Relaxed structures: C2/m CuAl(001) on R-3m Bi2Te3(0001)

5 cells of CuAl(001) on 7 of Bi2Te3(0001), with [1-50] along [41-50]; the film is strained by −0.9% and −2.6% in the plane and +1.6% along its normal. The learned potential PET-MAD placed the film on the substrate, for up to three pairs of terminations. DFT then relaxed up to 6 Å on each side of the interface, with the rest of the substrate held and the rest of the film rigid, and the same atoms of each slab alone.

The strained slab of C2/m CuAl(001) alone (75 Al and 75 Cu atoms), relaxed in r2SCAN+rVV10:
150
Lattice="-2.1966 11.4138 0 -8.7864 -7.6092 0 0 0 28.8" pbc="T T F"
Cu -6.827 -3.365 6.647
Cu -6.953 -0.816 6.596
Cu -9.463 -0.321 6.647
Cu -1.242 1.467 6.596
Cu -3.752 1.962 6.647
Cu -9.589 2.228 6.596
Cu -3.878 4.511 6.596
Cu -6.388 5.005 6.647
Cu -6.514 7.555 6.596
Cu -3.313 10.332 6.647
Al -8.384 -4.717 7.822
Al -5.308 0.61 7.822
Al -7.944 3.654 7.822
Al -2.233 5.936 7.822
Al -4.869 8.98 7.822
Al -5.334 -2.075 7.857
Al -7.97 0.968 7.857
Al -2.259 3.251 7.857
Al -10.606 4.012 7.857
Al -4.894 6.295 7.857
Al -8.318 -1.996 8.169
Al -2.607 0.287 8.169
Al -5.243 3.331 8.169
Al -7.879 6.374 8.169
Al -2.168 8.657 8.169
Cu -4.115 -1.018 9.569
Cu -6.649 -0.555 9.556
Cu -0.938 1.728 9.556
Cu -6.751 2.025 9.569
Cu -9.285 2.489 9.556
Cu -1.04 4.308 9.569
Cu -3.574 4.772 9.556
Cu -9.387 5.069 9.569
Cu -3.676 7.352 9.569
Cu -6.21 7.815 9.556
Al -7.993 -4.378 10.832
Al -4.918 0.949 10.832
Al -7.553 3.992 10.832
Al -1.842 6.275 10.832
Al -4.478 9.319 10.832
Al -5.842 -2.518 10.853
Cu -8.232 -1.923 10.872
Cu -2.521 0.36 10.872
Al -8.478 0.526 10.853
Al -2.767 2.809 10.853
Cu -5.157 3.404 10.872
Al -5.403 5.852 10.853
Cu -7.792 6.448 10.872
Cu -2.081 8.73 10.872
Al -2.328 11.179 10.853
Cu -4.143 -1.038 12.152
Cu -6.642 -0.555 12.219
Cu -0.931 1.728 12.219
Cu -6.779 2.006 12.152
Cu -9.277 2.488 12.219
Cu -1.068 4.288 12.152
Cu -3.566 4.771 12.219
Cu -9.415 5.049 12.152
Cu -3.704 7.332 12.152
Cu -6.202 7.815 12.219
Al -8.199 -1.882 13.492
Al -2.488 0.4 13.492
Al -5.123 3.444 13.492
Al -7.759 6.488 13.492
Al -2.048 8.77 13.492
Al -8.348 -4.687 13.711
Al -5.273 0.64 13.711
Al -7.909 3.683 13.711
Al -2.198 5.966 13.711
Al -4.834 9.01 13.711
Al -5.418 -2.163 13.933
Al -8.054 0.881 13.933
Al -2.343 3.164 13.933
Al -10.69 3.925 13.933
Al -4.979 6.207 13.933
Cu -6.977 -3.492 15.2
Cu -9.613 -0.449 15.2
Cu -3.902 1.834 15.2
Cu -6.538 4.878 15.2
Cu -3.463 10.204 15.2
Cu -9.477 -3.009 15.272
Cu -3.766 -0.727 15.272
Cu -6.402 2.317 15.272
Cu -9.038 5.361 15.272
Cu -3.327 7.644 15.272
Al -7.77 -1.523 16.545
Al -2.059 0.759 16.545
Al -10.406 1.52 16.545
Al -4.695 3.803 16.545
Al -7.331 6.847 16.545
Al -8.722 -5.011 16.579
Cu -5.391 -2.127 16.561
Al -5.647 0.316 16.579
Cu -8.027 0.916 16.561
Cu -2.316 3.199 16.561
Al -8.283 3.359 16.579
Cu -10.663 3.96 16.561
Al -2.572 5.642 16.579
Cu -4.952 6.243 16.561
Al -5.208 8.686 16.579
Cu -7.005 -3.525 17.858
Cu -9.508 -3.028 17.881
Cu -3.797 -0.745 17.881
Cu -9.641 -0.481 17.858
Cu -3.93 1.802 17.858
Cu -6.433 2.299 17.881
Cu -6.566 4.846 17.858
Cu -9.069 5.342 17.881
Cu -3.358 7.625 17.881
Cu -3.49 10.172 17.858
Al -5.344 -2.087 19.139
Al -7.98 0.957 19.139
Al -2.269 3.24 19.139
Al -10.616 4.001 19.139
Al -4.905 6.283 19.139
Al -8.126 -1.835 19.376
Al -2.415 0.448 19.376
Al -5.051 3.492 19.376
Al -7.687 6.535 19.376
Al -1.976 8.818 19.376
Al -8.292 -4.638 19.621
Al -5.216 0.688 19.621
Al -7.852 3.732 19.621
Al -2.141 6.014 19.621
Al -4.777 9.058 19.621
Cu -6.772 -0.663 20.928
Cu -1.061 1.62 20.928
Cu -9.408 2.381 20.928
Cu -3.697 4.663 20.928
Cu -6.332 7.707 20.928
Cu -6.603 -3.18 20.968
Cu -9.239 -0.136 20.968
Cu -3.528 2.147 20.968
Cu -6.163 5.19 20.968
Cu -3.088 10.517 20.968
Al -4.866 -1.677 22.052
Al -7.502 1.367 22.052
Al -1.791 3.649 22.052
Al -10.138 4.41 22.052
Al -4.427 6.693 22.052
Cu -8.222 -4.583 22.158
Al -8.486 -2.148 22.165
Al -2.775 0.135 22.165
Cu -5.147 0.743 22.158
Al -5.411 3.178 22.165
Cu -7.783 3.787 22.158
Cu -2.072 6.07 22.158
Al -8.046 6.222 22.165
Al -2.335 8.505 22.165
Cu -4.708 9.113 22.158

The interface (75 Al, 42 Bi, 75 Cu and 63 Te atoms), relaxed in r2SCAN+rVV10:
255
Lattice="-2.1966 11.4138 0 -8.7864 -7.6092 0 0 0 60.48" pbc="T T F"
Te -8.779 -7.604 7.078
Te -6.583 -3.8 7.078
Te -8.779 0.005 7.078
Te -4.386 0.005 7.078
Te -6.583 3.81 7.078
Te -2.189 3.81 7.078
Te -4.386 7.614 7.078
Bi -8.78 -2.531 8.785
Bi -4.386 -2.531 8.785
Bi -6.583 1.273 8.785
Bi -2.19 1.273 8.785
Bi -8.78 5.078 8.785
Bi -4.386 5.078 8.785
Bi -2.19 8.882 8.785
Te -8.783 -5.069 10.849
Te -6.586 -1.264 10.849
Te -2.193 -1.264 10.849
Te -8.783 2.54 10.849
Te -4.39 2.54 10.849
Te -6.586 6.345 10.849
Te -2.193 6.345 10.849
Bi -6.59 -3.805 12.886
Bi -8.786 0 12.886
Bi -4.393 0 12.886
Bi 0 0 12.886
Bi -6.59 3.805 12.886
Bi -2.197 3.805 12.886
Bi -4.393 7.609 12.886
Te -8.786 -2.536 14.605
Te -4.393 -2.536 14.605
Te -6.59 1.268 14.605
Te -2.197 1.268 14.605
Te -8.786 5.073 14.605
Te -4.393 5.073 14.605
Te -2.197 8.877 14.605
Te -8.786 -5.073 17.617
Te -6.59 -1.268 17.617
Te -2.197 -1.268 17.617
Te -8.786 2.536 17.617
Te -4.393 2.536 17.617
Te -6.59 6.341 17.617
Te -2.197 6.341 17.617
Bi -6.59 -3.805 19.336
Bi -8.786 0 19.336
Bi -4.393 0 19.336
Bi 0 0 19.336
Bi -6.59 3.805 19.336
Bi -2.197 3.805 19.336
Bi -4.393 7.609 19.336
Te -8.786 -2.536 21.375
Te -4.393 -2.536 21.375
Te -6.59 1.268 21.375
Te -2.197 1.268 21.375
Te -8.786 5.073 21.375
Te -4.393 5.073 21.375
Te -2.197 8.877 21.375
Bi -8.786 -5.073 23.413
Bi -6.59 -1.268 23.413
Bi -2.197 -1.268 23.413
Bi -8.786 2.536 23.413
Bi -4.393 2.536 23.413
Bi -6.59 6.341 23.413
Bi -2.197 6.341 23.413
Te -6.59 -3.805 25.132
Te -8.786 0 25.132
Te -4.393 0 25.132
Te 0 0 25.132
Te -6.59 3.805 25.132
Te -2.197 3.805 25.132
Te -4.393 7.609 25.132
Te -8.786 -2.536 28.144
Te -4.393 -2.536 28.144
Te -6.59 1.268 28.144
Te -2.197 1.268 28.144
Te -8.786 5.073 28.144
Te -4.393 5.073 28.144
Te -2.197 8.877 28.144
Bi -8.786 -5.073 29.863
Bi -6.59 -1.268 29.863
Bi -2.197 -1.268 29.863
Bi -8.786 2.536 29.863
Bi -4.393 2.536 29.863
Bi -6.59 6.341 29.863
Bi -2.197 6.341 29.863
Te -6.609 -3.793 31.877
Te -8.797 -0.059 31.945
Te -10.955 3.818 31.922
Te -6.628 3.815 31.91
Te -2.226 3.808 31.912
Te -4.413 7.63 31.885
Te -4.327 -0.049 31.958
Bi -6.574 1.294 33.83
Bi -2.213 8.886 33.81
Bi -4.411 -2.569 33.85
Bi -4.45 5.107 33.936
Bi -8.815 -2.664 33.996
Bi -2.041 1.36 34.024
Bi -8.775 5.191 34.043
Te -8.773 2.535 35.528
Te -6.616 -1.297 35.621
Te -4.378 2.563 35.589
Te -2.212 6.31 35.62
Te -2.269 -1.259 35.655
Te -6.611 6.315 35.891
Te -8.753 -5.409 36.19
Cu -9.129 -3.362 37.837
Cu -5.183 -2.589 37.83
Cu -4.308 3.522 37.919
Cu -10.523 3.859 37.877
Cu -6.556 4.578 37.896
Cu -2.589 5.309 37.93
Cu -3.408 9.636 37.938
Cu -7.439 -1.559 37.99
Cu -3.481 -0.789 37.964
Cu -8.261 2.792 37.951
Al -7.011 -3.719 39.136
Al -9.547 -1.168 39.124
Al -10.088 1.614 39.086
Al -6.137 2.372 39.078
Al -2.187 3.147 39.101
Al -4.711 5.679 39.132
Al -5.255 8.438 39.131
Cu -8.724 -5.471 39.233
Al -5.588 -0.382 39.152
Al -1.646 0.389 39.198
Cu -7.848 0.612 39.212
Cu -3.887 1.37 39.223
Al -8.672 4.932 39.166
Cu -6.972 6.703 39.206
Cu -3.013 7.463 39.213
Cu -9.127 -3.398 40.482
Cu -5.172 -2.629 40.465
Cu -7.435 -1.447 40.519
Cu -3.49 -0.693 40.526
Cu -8.25 2.683 40.477
Cu -4.299 3.442 40.479
Cu -10.52 3.874 40.523
Cu -6.563 4.642 40.518
Cu -2.608 5.404 40.516
Cu -3.421 9.54 40.473
Al -8.716 -5.552 41.812
Al -7.833 0.538 41.806
Al -3.877 1.295 41.809
Al -6.965 6.634 41.797
Al -3.015 7.391 41.801
Al -7.102 -3.254 41.994
Al -3.154 -2.499 41.992
Al -10.182 2.053 41.976
Al -6.228 2.814 41.972
Al -2.275 3.587 41.984
Al -9.459 -1.687 42.199
Al -5.496 -0.931 42.213
Al -1.547 -0.175 42.221
Al -8.578 4.395 42.206
Al -4.63 5.159 42.198
Cu -6.776 -5.026 43.5
Cu -9.851 0.3 43.5
Cu -5.897 1.061 43.5
Cu -1.943 1.822 43.5
Cu -5.018 7.148 43.5
Cu -9.039 -3.859 43.572
Cu -5.085 -3.098 43.572
Cu -8.16 2.228 43.572
Cu -4.206 2.989 43.572
Cu -3.327 9.076 43.572
Al -8.616 -6.083 44.845
Al -7.738 0.004 44.845
Al -3.784 0.765 44.845
Al -6.859 6.092 44.845
Al -2.905 6.853 44.845
Al -7.207 -2.754 44.879
Al -3.253 -1.993 44.879
Cu -9.448 -1.754 44.861
Cu -5.495 -0.993 44.861
Cu -1.541 -0.232 44.861
Al -10.282 2.572 44.879
Al -6.329 3.333 44.879
Al -2.375 4.094 44.879
Cu -8.57 4.334 44.861
Cu -4.616 5.094 44.861
Cu -6.785 -4.975 46.151
Cu -9.047 -3.809 46.218
Cu -5.093 -3.048 46.218
Cu -9.86 0.351 46.151
Cu -5.906 1.112 46.151
Cu -1.953 1.873 46.151
Cu -8.168 2.278 46.218
Cu -4.215 3.039 46.218
Cu -5.028 7.199 46.151
Cu -3.336 9.127 46.218
Al -9.449 -1.803 47.491
Al -5.496 -1.042 47.491
Al -1.542 -0.281 47.491
Al -8.571 4.284 47.491
Al -4.617 5.045 47.491
Al -8.711 -5.595 47.71
Al -7.832 0.493 47.71
Al -3.878 1.254 47.71
Al -6.953 6.58 47.71
Al -3 7.341 47.71
Al -7.091 -3.303 47.932
Al -3.137 -2.542 47.932
Al -10.166 2.024 47.932
Al -6.213 2.784 47.932
Al -2.259 3.545 47.932
Cu -6.687 -5.456 49.228
Cu -7.49 -1.296 49.193
Cu -3.536 -0.535 49.193
Cu -9.762 -0.13 49.228
Cu -5.808 0.631 49.228
Cu -1.854 1.392 49.228
Cu -10.565 4.031 49.193
Cu -6.612 4.791 49.193
Cu -2.658 5.552 49.193
Cu -4.93 6.718 49.228
Cu -7.09 -3.369 50.5
Cu -3.136 -2.608 50.5
Al -9.334 -2.361 50.537
Al -5.38 -1.6 50.537
Al -1.426 -0.839 50.537
Cu -10.165 1.957 50.5
Cu -6.211 2.718 50.5
Cu -2.257 3.479 50.5
Al -8.455 3.726 50.537
Al -4.502 4.487 50.537
Al -8.799 -5.133 50.569
Al -7.92 0.955 50.569
Al -3.967 1.716 50.569
Al -7.042 7.042 50.569
Al -3.088 7.803 50.569
Cu -6.686 -5.451 51.88
Cu -7.491 -1.279 51.85
Cu -3.537 -0.518 51.85
Cu -9.761 -0.125 51.88
Cu -5.808 0.636 51.88
Cu -1.854 1.397 51.88
Cu -10.566 4.047 51.85
Cu -6.612 4.808 51.85
Cu -2.658 5.569 51.85
Cu -4.929 6.723 51.88
Al -7.083 -3.361 53.1
Al -3.13 -2.6 53.1
Al -10.159 1.966 53.1
Al -6.205 2.727 53.1
Al -2.251 3.488 53.1
Al -8.715 -5.55 53.502
Al -9.406 -1.96 53.499
Al -5.453 -1.199 53.499
Al -1.499 -0.438 53.499
Al -7.837 0.537 53.502
Al -3.883 1.298 53.502
Al -8.528 4.128 53.499
Al -4.574 4.888 53.499
Al -6.958 6.625 53.502
Al -3.004 7.385 53.502

The strained slab of C2/m CuAl(001) alone (75 Al and 75 Cu atoms), relaxed in r2SCAN+rVV10:
150
Lattice="-2.1966 11.4138 0 -8.7864 -7.6092 0 0 0 28.8" pbc="T T F"
Cu -9.149 -3.312 6.58
Cu -5.196 -2.551 6.581
Cu -7.435 -1.583 6.605
Cu -3.481 -0.822 6.605
Cu -8.271 2.775 6.581
Cu -4.318 3.536 6.58
Cu -10.51 3.743 6.605
Cu -6.556 4.504 6.604
Cu -2.602 5.265 6.604
Cu -3.439 9.623 6.58
Al -7.014 -3.748 7.702
Al -9.563 -1.17 7.731
Al -5.609 -0.409 7.73
Al -1.655 0.352 7.731
Al -10.09 1.578 7.703
Al -6.136 2.339 7.703
Al -2.182 3.1 7.702
Al -8.684 4.917 7.731
Al -4.73 5.678 7.73
Al -5.257 8.426 7.702
Cu -8.731 -5.496 7.886
Cu -7.852 0.591 7.886
Cu -3.898 1.352 7.887
Cu -6.974 6.679 7.886
Cu -3.02 7.439 7.886
Cu -9.126 -3.426 9.164
Cu -5.172 -2.665 9.164
Cu -7.455 -1.472 9.196
Cu -3.502 -0.711 9.196
Cu -8.247 2.661 9.164
Cu -4.294 3.422 9.163
Cu -10.531 3.854 9.196
Cu -6.577 4.615 9.196
Cu -2.623 5.376 9.196
Cu -3.415 9.509 9.164
Al -8.72 -5.576 10.469
Al -7.841 0.511 10.468
Al -3.888 1.272 10.469
Al -6.963 6.599 10.468
Al -3.009 7.359 10.468
Al -7.102 -3.296 10.631
Al -3.148 -2.535 10.631
Al -10.178 2.03 10.631
Al -6.224 2.791 10.632
Al -2.27 3.552 10.631
Al -9.465 -1.712 10.863
Al -5.512 -0.951 10.863
Al -1.558 -0.19 10.863
Al -8.587 4.375 10.863
Al -4.633 5.136 10.863
Cu -6.777 -5.052 12.159
Cu -9.039 -3.885 12.231
Cu -5.085 -3.124 12.231
Cu -9.852 0.275 12.159
Cu -5.898 1.035 12.159
Cu -1.944 1.796 12.159
Cu -8.161 2.203 12.231
Cu -4.207 2.963 12.231
Cu -5.019 7.123 12.159
Cu -3.328 9.051 12.231
Al -8.617 -6.109 13.503
Al -7.208 -2.78 13.537
Al -3.254 -2.019 13.537
Cu -9.449 -1.779 13.519
Cu -5.496 -1.018 13.519
Cu -1.542 -0.257 13.519
Al -7.739 -0.021 13.503
Al -3.785 0.74 13.503
Al -10.283 2.547 13.537
Al -6.329 3.308 13.537
Al -2.376 4.069 13.537
Cu -8.571 4.308 13.519
Cu -4.617 5.069 13.519
Al -6.86 6.066 13.503
Al -2.906 6.827 13.503
Cu -6.786 -5.001 14.809
Cu -9.861 0.325 14.809
Cu -5.907 1.086 14.809
Cu -1.953 1.847 14.809
Cu -5.029 7.174 14.809
Cu -9.048 -3.834 14.876
Cu -5.094 -3.074 14.876
Cu -8.169 2.253 14.876
Cu -4.215 3.014 14.876
Cu -3.337 9.101 14.876
Al -9.45 -1.828 16.149
Al -5.496 -1.068 16.149
Al -1.542 -0.307 16.149
Al -8.572 4.259 16.149
Al -4.618 5.02 16.149
Al -8.711 -5.62 16.368
Al -7.833 0.467 16.368
Al -3.879 1.228 16.368
Al -6.954 6.555 16.368
Al -3 7.316 16.368
Al -7.092 -3.328 16.591
Al -3.138 -2.568 16.591
Al -10.167 1.998 16.591
Al -6.213 2.759 16.591
Al -2.259 3.52 16.591
Cu -6.688 -5.482 17.886
Cu -7.491 -1.321 17.852
Cu -3.537 -0.56 17.852
Cu -9.763 -0.155 17.886
Cu -5.809 0.605 17.886
Cu -1.855 1.366 17.886
Cu -10.566 4.005 17.852
Cu -6.612 4.766 17.852
Cu -2.658 5.527 17.852
Cu -4.93 6.693 17.886
Al -8.8 -5.158 19.227
Cu -7.09 -3.395 19.158
Cu -3.136 -2.634 19.158
Al -9.335 -2.387 19.195
Al -5.381 -1.626 19.195
Al -1.427 -0.865 19.195
Al -7.921 0.929 19.227
Al -3.967 1.69 19.227
Cu -10.166 1.932 19.158
Cu -6.212 2.692 19.158
Cu -2.258 3.453 19.158
Al -8.456 3.701 19.195
Al -4.502 4.462 19.195
Al -7.043 7.017 19.227
Al -3.089 7.778 19.227
Cu -6.687 -5.477 20.538
Cu -7.492 -1.305 20.509
Cu -3.538 -0.544 20.509
Cu -9.762 -0.15 20.538
Cu -5.808 0.61 20.538
Cu -1.855 1.371 20.538
Cu -10.567 4.022 20.509
Cu -6.613 4.783 20.509
Cu -2.659 5.544 20.509
Cu -4.93 6.698 20.538
Al -7.084 -3.386 21.759
Al -3.131 -2.625 21.759
Al -10.16 1.94 21.759
Al -6.206 2.701 21.759
Al -2.252 3.462 21.759
Al -8.716 -5.576 22.16
Al -9.407 -1.985 22.157
Al -5.453 -1.224 22.157
Al -1.5 -0.463 22.157
Al -7.837 0.512 22.16
Al -3.884 1.273 22.16
Al -8.528 4.102 22.157
Al -4.575 4.863 22.157
Al -6.959 6.599 22.16
Al -3.005 7.36 22.16

The interface (75 Al, 42 Bi, 75 Cu and 63 Te atoms), relaxed in r2SCAN+rVV10:
255
Lattice="-2.1966 11.4138 0 -8.7864 -7.6092 0 0 0 60.48" pbc="T T F"
Te -8.779 -7.604 6.878
Te -6.583 -3.8 6.878
Te -8.779 0.005 6.878
Te -4.386 0.005 6.878
Te -6.583 3.81 6.878
Te -2.189 3.81 6.878
Te -4.386 7.614 6.878
Bi -8.78 -2.531 8.585
Bi -4.386 -2.531 8.585
Bi -6.583 1.273 8.585
Bi -2.19 1.273 8.585
Bi -8.78 5.078 8.585
Bi -4.386 5.078 8.585
Bi -2.19 8.882 8.585
Te -8.783 -5.069 10.649
Te -6.586 -1.264 10.649
Te -2.193 -1.264 10.649
Te -8.783 2.54 10.649
Te -4.39 2.54 10.649
Te -6.586 6.345 10.649
Te -2.193 6.345 10.649
Bi -6.59 -3.805 12.685
Bi -8.786 0 12.685
Bi -4.393 0 12.685
Bi 0 0 12.685
Bi -6.59 3.805 12.685
Bi -2.197 3.805 12.685
Bi -4.393 7.609 12.685
Te -8.786 -2.536 14.404
Te -4.393 -2.536 14.404
Te -6.59 1.268 14.404
Te -2.197 1.268 14.404
Te -8.786 5.073 14.404
Te -4.393 5.073 14.404
Te -2.197 8.877 14.404
Te -8.786 -5.073 17.417
Te -6.59 -1.268 17.417
Te -2.197 -1.268 17.417
Te -8.786 2.536 17.417
Te -4.393 2.536 17.417
Te -6.59 6.341 17.417
Te -2.197 6.341 17.417
Bi -6.59 -3.805 19.136
Bi -8.786 0 19.136
Bi -4.393 0 19.136
Bi 0 0 19.136
Bi -6.59 3.805 19.136
Bi -2.197 3.805 19.136
Bi -4.393 7.609 19.136
Te -8.786 -2.536 21.174
Te -4.393 -2.536 21.174
Te -6.59 1.268 21.174
Te -2.197 1.268 21.174
Te -8.786 5.073 21.174
Te -4.393 5.073 21.174
Te -2.197 8.877 21.174
Bi -8.786 -5.073 23.213
Bi -6.59 -1.268 23.213
Bi -2.197 -1.268 23.213
Bi -8.786 2.536 23.213
Bi -4.393 2.536 23.213
Bi -6.59 6.341 23.213
Bi -2.197 6.341 23.213
Te -6.59 -3.805 24.932
Te -8.786 0 24.932
Te -4.393 0 24.932
Te 0 0 24.932
Te -6.59 3.805 24.932
Te -2.197 3.805 24.932
Te -4.393 7.609 24.932
Te -8.786 -2.536 27.944
Te -4.393 -2.536 27.944
Te -6.59 1.268 27.944
Te -2.197 1.268 27.944
Te -8.786 5.073 27.944
Te -4.393 5.073 27.944
Te -2.197 8.877 27.944
Bi -8.786 -5.073 29.663
Bi -6.59 -1.268 29.663
Bi -2.197 -1.268 29.663
Bi -8.786 2.536 29.663
Bi -4.393 2.536 29.663
Bi -6.59 6.341 29.663
Bi -2.197 6.341 29.663
Te -6.565 -3.793 31.705
Te -4.421 0.023 31.739
Te -6.608 3.8 31.712
Te -2.203 3.782 31.723
Te -4.402 7.647 31.716
Te -8.8 0 31.753
Te -2.215 11.385 31.758
Bi -2.221 1.269 33.65
Bi -4.41 5.067 33.627
Bi -8.745 -2.523 33.744
Bi -4.444 -2.505 33.716
Bi -6.639 1.275 33.725
Bi -8.774 5.053 33.75
Bi -2.208 8.96 33.782
Te -4.426 2.583 35.394
Te -2.19 6.298 35.441
Te -6.619 6.36 35.435
Te -8.854 -5.045 35.554
Te -6.664 -1.258 35.633
Te -2.211 -1.277 35.574
Te -8.76 2.702 35.735
Al -7.388 -4.789 38.001
Cu -4.5 3.015 38.007
Al -6.989 3.537 37.977
Al -1.21 5.884 38.04
Cu -7.142 6.066 38.028
Cu -7.568 -2.29 38.099
Cu -1.852 -0.015 38.084
Al -2.035 2.449 38.076
Al -10.415 3.191 38.119
Al -3.796 8.919 38.123
Al -7.845 0.141 38.245
Al -4.219 0.572 38.21
Cu -10.205 0.743 38.218
Al -5.236 -2.928 38.322
Al -4.809 5.408 38.329
Cu -9.17 -3.682 39.312
Cu -6.116 1.641 39.3
Cu -2.868 4.387 39.341
Cu -8.74 4.689 39.296
Cu -3.035 6.936 39.349
Cu -9.033 -6.252 39.374
Cu -3.464 -1.425 39.356
Cu -5.965 -0.897 39.427
Cu -5.516 7.462 39.376
Cu -8.609 2.133 39.453
Al -4.432 3.049 40.621
Al -7.083 6.125 40.638
Al -7.517 -2.241 40.673
Al -1.813 0.031 40.656
Al -10.153 0.799 40.722
Al -7.667 -5.044 40.885
Al -7.212 3.34 40.889
Al -1.521 5.598 40.898
Al -4.157 8.635 40.93
Al -4.609 0.271 40.954
Al -1.676 2.792 41.103
Al -10.023 3.571 41.122
Al -4.752 -2.516 41.171
Al -7.386 0.539 41.158
Al -4.313 5.841 41.153
Cu -6.303 -3.857 42.413
Cu -8.815 -3.381 42.447
Cu -8.933 -0.816 42.417
Cu -3.211 1.482 42.412
Cu -5.858 4.519 42.41
Cu -2.778 9.849 42.413
Cu -3.087 -1.086 42.467
Cu -5.722 1.971 42.468
Cu -8.367 5.002 42.451
Cu -2.661 7.27 42.468
Al -7.088 -1.88 43.741
Al -1.377 0.403 43.741
Al -9.724 1.164 43.741
Al -4.013 3.447 43.741
Al -6.649 6.49 43.741
Al -8.04 -5.367 43.775
Cu -4.709 -2.484 43.756
Al -4.965 -0.041 43.775
Cu -7.345 0.56 43.756
Cu -1.633 2.843 43.756
Al -7.601 3.003 43.775
Cu -9.98 3.604 43.756
Al -1.89 5.286 43.775
Cu -4.269 5.886 43.756
Al -4.526 8.329 43.775
Cu -6.334 -3.883 45.047
Cu -8.97 -0.839 45.047
Cu -3.259 1.444 45.047
Cu -5.895 4.487 45.047
Cu -2.82 9.814 45.047
Cu -8.833 -3.4 45.114
Cu -3.122 -1.117 45.114
Cu -5.758 1.926 45.114
Cu -8.394 4.97 45.114
Cu -2.683 7.253 45.114
Al -4.679 -2.445 46.387
Al -7.315 0.599 46.387
Al -1.604 2.882 46.387
Al -9.951 3.643 46.387
Al -4.24 5.926 46.387
Al -7.464 -2.205 46.605
Al -1.753 0.077 46.605
Al -10.1 0.838 46.605
Al -4.389 3.121 46.605
Al -7.025 6.165 46.605
Al -7.609 -5.008 46.828
Al -4.534 0.319 46.828
Al -7.17 3.362 46.828
Al -1.459 5.645 46.828
Al -4.095 8.689 46.828
Cu -6.094 -1.011 48.095
Cu -0.383 1.272 48.095
Cu -8.729 2.033 48.095
Cu -3.018 4.316 48.095
Cu -5.654 7.359 48.095
Cu -5.958 -3.572 48.167
Cu -8.594 -0.528 48.167
Cu -2.882 1.755 48.167
Cu -5.518 4.799 48.167
Cu -2.443 10.125 48.167
Cu -7.579 -4.967 49.434
Al -4.243 -2.077 49.432
Cu -4.503 0.359 49.434
Al -6.879 0.966 49.432
Al -1.168 3.249 49.432
Cu -7.139 3.403 49.434
Al -9.515 4.01 49.432
Cu -1.428 5.686 49.434
Al -3.804 6.293 49.432
Cu -4.064 8.729 49.434
Al -7.833 -2.527 49.471
Al -2.121 -0.244 49.471
Al -4.757 2.8 49.471
Al -7.393 5.843 49.471
Al -1.682 8.126 49.471
Cu -5.977 -3.582 50.727
Cu -6.096 -1.022 50.733
Cu -8.613 -0.538 50.727
Cu -0.385 1.261 50.733
Cu -2.902 1.745 50.727
Cu -8.732 2.022 50.733
Cu -3.021 4.305 50.733
Cu -5.538 4.788 50.727
Cu -5.657 7.348 50.733
Cu -2.463 10.115 50.727
Al -7.502 -4.903 52.084
Al -4.426 0.424 52.084
Al -7.062 3.467 52.084
Al -1.351 5.75 52.084
Al -3.987 8.794 52.084
Al -4.728 -2.502 52.4
Al -7.364 0.542 52.4
Al -1.653 2.825 52.4
Al -10 3.586 52.4
Al -4.289 5.868 52.4
Al -7.423 -2.172 52.461
Al -1.712 0.111 52.461
Al -10.059 0.872 52.461
Al -4.348 3.155 52.461
Al -6.984 6.198 52.461
Cu -8.965 -3.509 53.643
Cu -3.254 -1.226 53.643
Cu -5.89 1.818 53.643
Cu -8.526 4.861 53.643
Cu -2.815 7.144 53.643
Cu -8.856 -6.077 53.682
Cu -5.78 -0.751 53.682
Cu -8.416 2.293 53.682
Cu -2.705 4.576 53.682
Cu -5.341 7.619 53.682
